Relaxed crystal structures

Ra4PbTe5 (I4/mmm), relaxed in r2SCAN+rVV10:
{"group": "I4/mmm", "cell": {"a": 5.021, "c": 35.377}, "sites": [["Pb", "2a", 0, 0, 0], ["Ra", "4e", 0, 0, 0.1983], ["Ra", "4e", 0, 0, 0.4027], ["Te", "2b", 0, 0, 0.5], ["Te", "4e", 0, 0, 0.0947], ["Te", "4e", 0, 0, 0.3002]]}

Ac4Te5S (P21/m), relaxed in r2SCAN+rVV10:
{"group": "P2_1/m", "cell": {"a": 12.367, "b": 4.666, "c": 12.563, "beta": 88.3}, "sites": [["Ac", "2e", 1.0075, 0.25, 0.3016], ["Ac", "2e", 0.4688, 0.25, 0.1866], ["Ac", "2e", 0.3062, 0.25, 0.528], ["Ac", "2e", 0.8033, 0.25, 0.9904], ["Te", "2e", 0.0495, 0.25, 0.8748], ["Te", "2e", 0.5587, 0.25, 0.6241], ["Te", "2e", 0.8761, 0.25, 0.552], ["Te", "2e", 0.3863, 0.25, 0.9379], ["Te", "2e", 0.7289, 0.25, 0.2847], ["S", "2e", 0.2205, 0.25, 0.1738]]}

Ac4Te5Se (P21/m), relaxed in r2SCAN+rVV10:
{"group": "P2_1/m", "cell": {"a": 12.555, "b": 4.673, "c": 12.498, "beta": 88.94}, "sites": [["Ac", "2e", -0.0007, 0.25, 0.3063], ["Ac", "2e", 0.4771, 0.25, 0.1867], ["Ac", "2e", 0.3064, 0.25, 0.5191], ["Ac", "2e", 0.8046, 0.25, 0.9907], ["Te", "2e", 0.0489, 0.25, 0.8752], ["Te", "2e", 0.5544, 0.25, 0.6243], ["Te", "2e", 0.8766, 0.25, 0.5538], ["Te", "2e", 0.3829, 0.25, 0.9402], ["Te", "2e", 0.7284, 0.25, 0.2891], ["Se", "2e", 0.2234, 0.25, 0.1861]]}

Ac4Te5S (P21/m), relaxed in r2SCAN+rVV10:
{"group": "P2_1/m", "cell": {"a": 12.734, "b": 4.579, "c": 12.255, "beta": 89.04}, "sites": [["Ac", "2e", 0.9914, 0.25, 0.3105], ["Ac", "2e", 0.4933, 0.25, 0.1668], ["Ac", "2e", 0.3117, 0.25, 0.505], ["Ac", "2e", 0.7933, 0.25, 0.0064], ["Te", "2e", 0.043, 0.25, 0.8798], ["Te", "2e", 0.5443, 0.25, 0.6332], ["Te", "2e", 0.8742, 0.25, 0.5555], ["S", "2e", 0.3907, 0.25, 0.9456], ["Te", "2e", 0.7287, 0.25, 0.289], ["Te", "2e", 0.2327, 0.25, 0.1946]]}

Ac4Te5S (Pmc21), relaxed in r2SCAN+rVV10:
{"group": "Pmc2_1", "cell": {"a": 4.576, "b": 12.217, "c": 12.76}, "sites": [["Ac", "2a", 0, 0.0707, 0.985], ["Ac", "2a", 0, 0.2551, 0.3133], ["Te", "2a", 0, 0.6182, 0.0495], ["S", "2a", 0, 0.3021, 0.8882], ["Te", "2a", 0, 0.9482, 0.2291], ["Ac", "2b", 0.5, 0.4249, 0.0015], ["Ac", "2b", 0.5, 0.2572, 0.7079], ["Te", "2b", 0.5, 0.8724, 0.9635], ["Te", "2b", 0.5, 0.1901, 0.1273], ["Te", "2b", 0.5, 0.5425, 0.7682]]}

Ac4Te5S (P21/m), relaxed in r2SCAN+rVV10:
{"group": "P2_1/m", "cell": {"a": 8.593, "b": 4.607, "c": 18.025, "beta": 90.22}, "sites": [["Ac", "2e", 0.1379, 0.25, 0.208], ["Ac", "2e", 0.643, 0.25, 0.3098], ["Ac", "2e", 0.7436, 0.25, 0.5346], ["Ac", "2e", 0.2688, 0.25, 0.9562], ["Te", "2e", 0.0094, 0.25, 0.3941], ["Te", "2e", 0.5014, 0.25, 0.1145], ["Te", "2e", 0.8768, 0.25, 0.93], ["Te", "2e", 0.1528, 0.25, 0.7763], ["Te", "2e", 0.6417, 0.25, 0.7126], ["S", "2e", 0.3782, 0.25, 0.5605]]}
